Relaxed structures: P-4m2 InGaSb2(100) [zincblende (110)] on F-43m SiGe(110)

3 cells of InGaSb2(100) on 4 of SiGe(110), with [011] along [1-10]; the film is strained by +1.6% and +0.0% in the plane and −0.3% along its normal. The learned potential PET-MAD placed the film on the substrate, for up to three pairs of terminations. DFT then relaxed up to 6 Å on each side of the interface, with the rest of the substrate held and the rest of the film rigid, and the same atoms of each slab alone.

The strained slab of P-4m2 InGaSb2(100) [zincblende (110)] alone (15 Ga, 15 In and 30 Sb atoms), relaxed in r2SCAN+rVV10:
60
Lattice="7.8213 0 0 0 11.061 0 0 0 33.6" pbc="T T F"
Sb 0.128 0.08 6.569
Sb 2.736 3.766 6.571
Sb 5.342 7.455 6.569
Ga 2.386 1.248 7.427
Ga 4.993 4.937 7.428
Ga 7.6 8.623 7.428
In 6.705 0.968 8.971
In 1.49 4.655 8.972
In 4.098 8.343 8.971
Sb 4.017 0.103 9.168
Sb 6.623 3.789 9.169
Sb 1.409 7.477 9.169
Sb 0.234 0.005 11.278
Sb 2.841 3.692 11.278
Sb 5.447 7.38 11.278
Ga 2.749 0.994 11.351
Ga 5.356 4.681 11.351
Ga 0.141 8.368 11.351
Sb 3.992 0.114 13.53
In 6.672 0.983 13.536
Sb 6.599 3.801 13.53
In 1.458 4.67 13.536
Sb 1.385 7.488 13.53
In 4.065 8.357 13.536
Ga 2.767 0.981 15.746
Ga 5.375 4.668 15.746
Ga 0.16 8.355 15.746
Sb 2.87 3.674 15.751
Sb 5.477 7.361 15.751
Sb 0.263 11.048 15.751
Sb 3.992 0.114 17.963
In 6.672 0.983 17.969
Sb 6.599 3.801 17.963
In 1.458 4.67 17.969
Sb 1.385 7.488 17.963
In 4.065 8.357 17.969
Ga 2.767 0.981 20.179
Sb 2.87 3.674 20.184
Ga 5.375 4.668 20.179
Sb 5.477 7.361 20.184
Ga 0.16 8.355 20.179
Sb 0.263 11.048 20.184
Sb 3.992 0.114 22.396
In 6.672 0.983 22.402
Sb 6.599 3.801 22.396
In 1.458 4.67 22.402
Sb 1.385 7.488 22.396
In 4.065 8.357 22.402
Sb 2.905 3.649 24.616
Sb 5.513 7.336 24.616
Sb 0.298 11.023 24.616
Ga 2.806 0.956 24.663
Ga 5.413 4.643 24.663
Ga 0.199 8.33 24.663
In 6.3 1.247 26.287
In 1.085 4.934 26.287
In 3.692 8.621 26.287
Sb 3.815 0.24 27.033
Sb 6.422 3.927 27.033
Sb 1.208 7.614 27.033

The interface (15 Ga, 48 Ge, 8 H, 15 In, 30 Sb and 48 Si atoms), relaxed in r2SCAN+rVV10:
164
Lattice="7.8213 0 0 0 11.061 0 0 0 60.48" pbc="T T F"
H 1.962 3.64 7.633
H 5.872 3.64 7.633
H 1.962 9.171 7.633
H 5.872 9.171 7.633
H 0.014 0.519 7.663
H 3.924 0.519 7.663
H 0.014 6.05 7.663
H 3.924 6.05 7.663
Si 0.007 1.399 8.87
Si 3.918 1.399 8.87
Ge 1.963 2.748 8.885
Ge 5.874 2.748 8.885
Si 0.007 6.929 8.87
Si 3.918 6.929 8.87
Ge 1.963 8.278 8.885
Ge 5.874 8.278 8.885
Ge 0.007 0.002 10.805
Ge 3.918 0.002 10.805
Si 1.961 4.153 10.805
Si 5.872 4.153 10.805
Ge 0.007 5.533 10.805
Ge 3.918 5.533 10.805
Si 1.961 9.684 10.805
Si 5.872 9.684 10.805
Si 0.003 1.384 12.758
Si 3.913 1.384 12.758
Ge 1.959 2.766 12.76
Ge 5.87 2.766 12.76
Si 0.003 6.914 12.758
Si 3.913 6.914 12.758
Ge 1.959 8.297 12.76
Ge 5.87 8.297 12.76
Ge 0 0 14.714
Ge 3.911 0 14.714
Si 1.955 4.148 14.714
Si 5.866 4.148 14.714
Ge 0 5.53 14.714
Ge 3.911 5.53 14.714
Si 1.955 9.678 14.714
Si 5.866 9.678 14.714
Si 0 1.383 16.669
Si 3.911 1.383 16.669
Ge 1.955 2.765 16.669
Ge 5.866 2.765 16.669
Si 0 6.913 16.669
Si 3.911 6.913 16.669
Ge 1.955 8.296 16.669
Ge 5.866 8.296 16.669
Ge 0 0 18.624
Ge 3.911 0 18.624
Si 1.955 4.148 18.624
Si 5.866 4.148 18.624
Ge 0 5.53 18.624
Ge 3.911 5.53 18.624
Si 1.955 9.678 18.624
Si 5.866 9.678 18.624
Si 0 1.383 20.58
Si 3.911 1.383 20.58
Ge 1.955 2.765 20.58
Ge 5.866 2.765 20.58
Si 0 6.913 20.58
Si 3.911 6.913 20.58
Ge 1.955 8.296 20.58
Ge 5.866 8.296 20.58
Ge 0 0 22.535
Ge 3.911 0 22.535
Si 1.955 4.148 22.535
Si 5.866 4.148 22.535
Ge 0 5.53 22.535
Ge 3.911 5.53 22.535
Si 1.955 9.678 22.535
Si 5.866 9.678 22.535
Si 0 1.383 24.49
Si 3.911 1.383 24.49
Ge 1.955 2.765 24.49
Ge 5.866 2.765 24.49
Si 0 6.913 24.49
Si 3.911 6.913 24.49
Ge 1.955 8.296 24.49
Ge 5.866 8.296 24.49
Si 1.942 4.216 26.414
Si 5.837 4.208 26.412
Ge 0.004 10.989 26.384
Ge 3.941 10.992 26.423
Ge 3.894 5.598 26.471
Ge 7.797 5.588 26.499
Si 1.97 9.63 26.474
Si 5.888 9.597 26.512
Si 7.785 1.406 28.205
Ge 1.949 2.705 28.23
Si 3.901 1.389 28.296
Ge 5.865 2.78 28.286
Si 3.911 6.92 28.496
Ge 1.944 8.337 28.519
Si 0.041 6.886 28.567
Ge 5.863 8.299 28.607
Ge 7.671 0.279 30.245
Ge 3.666 0.187 30.349
Si 2.174 3.822 30.297
Ge 4.06 5.306 30.264
Si 6.026 3.93 30.371
Ge 0.196 5.241 30.398
Si 1.727 9.859 30.395
Si 5.713 9.951 30.434
In 6.559 1.97 32.066
Sb 3.284 2.232 32.221
In 3.461 5.773 32.726
In 0.919 8.988 32.684
Sb 0.682 6.205 32.833
Sb 6.111 10.011 32.987
Ga 2.096 1.505 34.613
Sb 7.42 2.505 34.712
Ga 4.78 8.866 34.936
Sb 2.321 9.897 34.89
Ga 7.35 5.143 34.954
Sb 4.892 6.198 35.025
Sb 3.303 2.34 36.938
In 6.017 1.553 36.994
In 0.828 8.934 37.039
In 3.381 5.129 37.115
Sb 0.755 6.114 37.084
Sb 5.983 9.798 37.096
Ga 2.126 1.52 39.248
Ga 7.341 5.207 39.248
Ga 4.734 8.895 39.248
Sb 7.443 2.515 39.254
Sb 4.836 6.202 39.254
Sb 2.229 9.889 39.254
In 6.031 1.519 41.471
Sb 3.351 2.387 41.465
In 3.424 5.206 41.471
Sb 0.744 6.074 41.465
In 0.817 8.893 41.471
Sb 5.958 9.761 41.465
Ga 2.126 1.52 43.681
Sb 7.443 2.515 43.687
Ga 7.341 5.207 43.681
Sb 4.836 6.202 43.687
Ga 4.734 8.895 43.681
Sb 2.229 9.889 43.687
In 6.031 1.519 45.905
Sb 3.351 2.387 45.898
In 3.424 5.206 45.905
Sb 0.744 6.074 45.898
In 0.817 8.893 45.905
Sb 5.958 9.761 45.898
Ga 2.126 1.52 48.115
Sb 7.443 2.515 48.12
Ga 7.341 5.207 48.115
Sb 4.836 6.202 48.12
Ga 4.734 8.895 48.115
Sb 2.229 9.889 48.12
Sb 3.399 2.418 50.277
Sb 0.792 6.105 50.277
Sb 6.006 9.792 50.277
In 6.093 1.557 50.437
In 3.486 5.244 50.437
In 0.879 8.931 50.437
Ga 1.764 1.271 51.996
Ga 6.978 4.958 51.996
Ga 4.371 8.645 51.996
Sb 7.325 2.435 52.85
Sb 4.718 6.122 52.85
Sb 2.111 9.809 52.85

The strained slab of P-4m2 InGaSb2(100) [zincblende (110)] alone (15 Ga, 15 In and 30 Sb atoms), relaxed in r2SCAN+rVV10:
60
Lattice="7.8213 0 0 0 11.061 0 0 0 33.6" pbc="T T F"
Sb 3.168 2.297 6.588
Sb 0.56 5.984 6.588
Sb 5.775 9.671 6.588
In 5.674 1.303 7.307
In 3.066 4.99 7.307
In 0.46 8.677 7.307
Ga 2.171 1.59 8.952
Sb 7.478 2.579 8.993
Ga 7.385 5.277 8.952
Sb 4.871 6.266 8.993
Ga 4.778 8.964 8.952
Sb 2.264 9.953 8.993
In 6.038 1.568 11.209
Sb 3.343 2.43 11.209
In 3.431 5.255 11.209
Sb 0.736 6.117 11.209
In 0.824 8.942 11.209
Sb 5.95 9.803 11.209
Ga 2.124 1.57 13.422
Sb 7.44 2.564 13.428
Ga 7.338 5.257 13.422
Sb 4.833 6.252 13.428
Ga 4.731 8.944 13.422
Sb 2.226 9.938 13.428
In 6.028 1.569 15.645
Sb 3.349 2.437 15.639
In 3.421 5.256 15.645
Sb 0.742 6.124 15.639
In 0.814 8.943 15.645
Sb 5.956 9.811 15.639
Ga 2.124 1.57 17.855
Sb 7.44 2.564 17.861
Ga 7.338 5.257 17.855
Sb 4.833 6.252 17.861
Ga 4.731 8.944 17.855
Sb 2.226 9.938 17.861
In 6.028 1.569 20.078
Sb 3.349 2.437 20.072
In 3.421 5.256 20.078
Sb 0.742 6.124 20.072
In 0.814 8.943 20.078
Sb 5.956 9.811 20.072
Ga 2.124 1.57 22.288
Sb 7.44 2.564 22.294
Ga 7.338 5.257 22.288
Sb 4.833 6.252 22.294
Ga 4.731 8.944 22.288
Sb 2.226 9.938 22.294
Sb 3.397 2.468 24.451
Sb 0.789 6.155 24.451
Sb 6.004 9.842 24.451
In 6.091 1.607 24.611
In 3.484 5.294 24.611
In 0.877 8.981 24.611
Ga 1.761 1.321 26.17
Ga 6.976 5.008 26.17
Ga 4.369 8.695 26.17
Sb 7.323 2.485 27.024
Sb 4.716 6.172 27.024
Sb 2.108 9.859 27.024
